Relaxed structures from a DFT study of the reaction O-SiH2(NEt2)* + H2O → O-SiH2(OH)* + HNEt2 (co-reactant's ligand exchange; following O-H* + SiH2(NEt2)2 → O-SiH2(NEt2)* + HNEt2; the grafted Si is bonded to one O of the surface) on amorphous InGaZnO4 with 6.9 OH per nm²

They can include metastable forms and reference structures, such as a clean host or a free molecule. Learned potentials proposed many of the starting structures, and made any amorphous part.

A slab (Ga12H16In12O56SiZn12), relaxed in r2SCAN+rVV10 with the first 49 atoms held:
109
Lattice="10.829 0 0 0.3179 10.7511 0 0 0 30" pbc="T T F"
H 6.159 1.301 6.038
H 9.985 6.903 6
O 6.706 1.677 6.732
H 1.832 8.44 6.737
O 10.09 6.826 6.95
O 8.868 9.608 7.05
H 6.772 5.285 7.134
O 2.513 8.651 7.381
H 3.297 10.146 7.561
Zn 3.717 7.121 7.902
Zn 6.086 3.032 8.03
O 6.423 4.947 7.963
O 2.601 5.678 8.016
In 7.698 0.346 8.124
Zn 0.766 6.134 8.088
Ga 9.493 8.29 8.071
O 3.888 10.652 8.162
O 5.386 7.717 8.442
O 4.489 2.702 9.114
O 0.259 7.92 9.051
O 1.716 3.176 9.243
Zn 1.709 9.127 9.236
Ga 4.83 9.322 9.173
O 7.258 2.042 9.269
In 2.622 1.39 9.402
H 9.552 5.044 9.396
O 10.501 5.272 9.447
O 8.415 7.617 9.45
O 6.345 10.305 9.376
In 3.377 4.463 9.578
In 6.727 6.307 9.645
O 9.246 10.39 9.787
O 0.994 0.127 9.881
O 3.435 8.628 10.243
In 5.629 1.426 10.6
O 8.09 4.944 10.619
O 4.987 5.459 10.582
Ga 10.218 0.599 10.681
O 9.913 2.411 10.734
Zn 8.079 2.971 10.749
In 10.23 7.105 10.838
In 7.68 9.351 10.783
In 0.573 3.853 10.89
O 3.678 0.929 11.12
O 2.184 5.177 11.183
Zn 4.381 7.154 11.381
O 6.286 7.765 11.385
O 6.467 2.804 11.964
Zn 2.419 8.978 11.968
O 0.56 8.501 11.892
O 6.594 0.08 11.974
O 1.538 2.35 12.099
O 10.387 5.524 12.205
Zn 5.685 4.581 12.284
O 9.964 0.337 12.522
Ga 8.675 4.947 12.465
O 8.762 8.316 12.482
Ga 2.897 1.185 12.863
O 3.318 7.329 12.905
Ga 7.099 7.535 13.059
Ga 10.284 9.337 13.104
O 7.179 5.715 13.211
O 8.882 3.279 13.264
In 2.317 5.444 13.267
O 3.067 10.101 13.317
In 10.752 2.181 13.424
In 6.583 1.291 13.589
O 4.265 4.618 13.639
O 4.466 1.64 13.864
O 6.044 8.443 14.224
Zn 4.127 8.624 14.16
O 1.64 1.328 14.431
O 0.998 4.087 14.5
Ga 4.707 3.238 14.727
O 1.352 6.626 14.801
O 10.79 9.61 14.857
O 6.587 2.966 15.006
O 7.467 0.057 15.057
Ga 8.455 3.37 15.129
Zn 1.91 10.29 15.187
H 1.883 7.309 15.268
O 9.846 2.129 15.443
O 9.158 5.042 15.455
Ga 6.927 9.272 15.63
Ga 0.249 5.395 15.709
O 2.925 8.686 15.732
Zn 9.253 0.344 15.751
O 8.256 8.048 15.964
In 1.461 2.555 16.07
O 3.611 3.205 16.254
Zn 10.275 8.497 16.367
H 3.478 8.838 16.513
Ga 8.573 6.383 16.624
H 3.589 4.044 16.73
O 5.593 9.536 16.833
H 6.93 2.775 16.853
O 1.465 0.68 17.002
O 10.392 6.708 16.962
H 5.517 10.452 17.113
O 0.974 4.298 17.15
O 7.776 2.986 17.293
O 10.063 10.166 17.411
H 0.689 0.423 17.524
O 7.479 5.629 17.846
H 0.513 4.365 17.992
H 9.415 10.128 18.119
Si 7.751 4.172 18.472
H 9.106 4.056 19.071
H 6.688 3.837 19.444
